Relaxed structures: V7Ge

In V7Ge, every V atom was replaced by Ti, Cr or Nb. Each began in the structure of V7Ge, and the atoms and the lattice relaxed within its symmetry.

V7Ge (Pm-3), relaxed in PBEsol (our DFT code):
{"group": "Pm-3", "cell": {"a": 4.706}, "sites": [["Ge", "1b", 0.5, 0.5, 0.5], ["V", "1a", 0, 0, 0], ["V", "6f", 0, 0.5, 0.2438]]}

V7Ge (Pm-3), relaxed in BEEF-vdW (VASP):
{"group": "Pm-3", "cell": {"a": 4.767}, "sites": [["Ge", "1b", 0.5, 0.5, 0.5], ["V", "1a", 0, 0, 0], ["V", "6f", 0, 0.5, 0.2447]]}

V7Ge (Pm-3), relaxed in HISS (our DFT code):
{"group": "Pm-3", "cell": {"a": 4.699}, "sites": [["Ge", "1b", 0.5, 0.5, 0.5], ["V", "1a", 0, 0, 0], ["V", "6f", 0, 0.5, 0.2441]]}

Ti7Ge (Pm-3), unstable to distortion according to a learned potential, relaxed in PBEsol (our DFT code):
{"group": "Pm-3", "cell": {"a": 5.053}, "sites": [["Ge", "1b", 0.5, 0.5, 0.5], ["Ti", "1a", 0, 0, 0], ["Ti", "6f", 0, 0.5, 0.2489]]}

Ti7Ge (Pm-3), unstable to distortion according to a learned potential, relaxed in BEEF-vdW (VASP):
{"group": "Pm-3", "cell": {"a": 5.119}, "sites": [["Ge", "1b", 0.5, 0.5, 0.5], ["Ti", "1a", 0, 0, 0], ["Ti", "6f", 0, 0.5, 0.2484]]}

Ti7Ge (Pm-3), unstable to distortion according to a learned potential, relaxed in HSE06 (our DFT code):
{"group": "Pm-3", "cell": {"a": 5.113}, "sites": [["Ge", "1b", 0.5, 0.5, 0.5], ["Ti", "1a", 0, 0, 0], ["Ti", "6f", 0, 0.5, 0.2455]]}

Cr7Ge (Pm-3), relaxed in PBEsol (our DFT code):
{"group": "Pm-3", "cell": {"a": 4.514}, "sites": [["Cr", "1a", 0, 0, 0], ["Cr", "6f", 0, 0.5, 0.2478], ["Ge", "1b", 0.5, 0.5, 0.5]]}

Cr7Ge (Pm-3), relaxed in BEEF-vdW (VASP):
{"group": "Pm-3", "cell": {"a": 4.569}, "sites": [["Cr", "1a", 0, 0, 0], ["Cr", "6f", 0, 0.5, 0.2478], ["Ge", "1b", 0.5, 0.5, 0.5]]}

Nb7Ge (Pm-3), relaxed in PBEsol (our DFT code):
{"group": "Pm-3", "cell": {"a": 5.169}, "sites": [["Ge", "1b", 0.5, 0.5, 0.5], ["Nb", "1a", 0, 0, 0], ["Nb", "6f", 0, 0.5, 0.2469]]}

Nb7Ge (Pm-3), relaxed in BEEF-vdW (VASP):
{"group": "Pm-3", "cell": {"a": 5.232}, "sites": [["Ge", "1b", 0.5, 0.5, 0.5], ["Nb", "1a", 0, 0, 0], ["Nb", "6f", 0, 0.5, 0.2471]]}

Nb7Ge (Pm-3), relaxed in HISS (our DFT code):
{"group": "Pm-3", "cell": {"a": 5.199}, "sites": [["Ge", "1b", 0.5, 0.5, 0.5], ["Nb", "1a", 0, 0, 0], ["Nb", "6f", 0, 0.5, 0.2456]]}

Ti7Ge (Pm-3), held on the lattice of V7Ge, relaxed in PBEsol (our DFT code):
{"group": "Pm-3", "cell": {"a": 4.706}, "sites": [["Ge", "1b", 0.5, 0.5, 0.5], ["Ti", "1a", 0, 0, 0], ["Ti", "6f", 0, 0.5, 0.2545]]}

Ti7Ge (Pm-3), held on the lattice of V7Ge, relaxed in BEEF-vdW (VASP):
{"group": "Pm-3", "cell": {"a": 4.767}, "sites": [["Ge", "1b", 0.5, 0.5, 0.5], ["Ti", "1a", 0, 0, 0], ["Ti", "6f", 0, 0.5, 0.2533]]}

Ti7Ge (Pm-3), held on the lattice of V7Ge, relaxed in r2SCAN (our DFT code):
{"group": "Pm-3", "cell": {"a": 4.74}, "sites": [["Ge", "1b", 0.5, 0.5, 0.5], ["Ti", "1a", 0, 0, 0], ["Ti", "6f", 0, 0.5, 0.2551]]}

Ti7Ge (Pm-3), held on the lattice of V7Ge, relaxed in HSE06 (our DFT code):
{"group": "Pm-3", "cell": {"a": 4.716}, "sites": [["Ge", "1b", 0.5, 0.5, 0.5], ["Ti", "1a", 0, 0, 0], ["Ti", "6f", 0, 0.5, 0.2542]]}
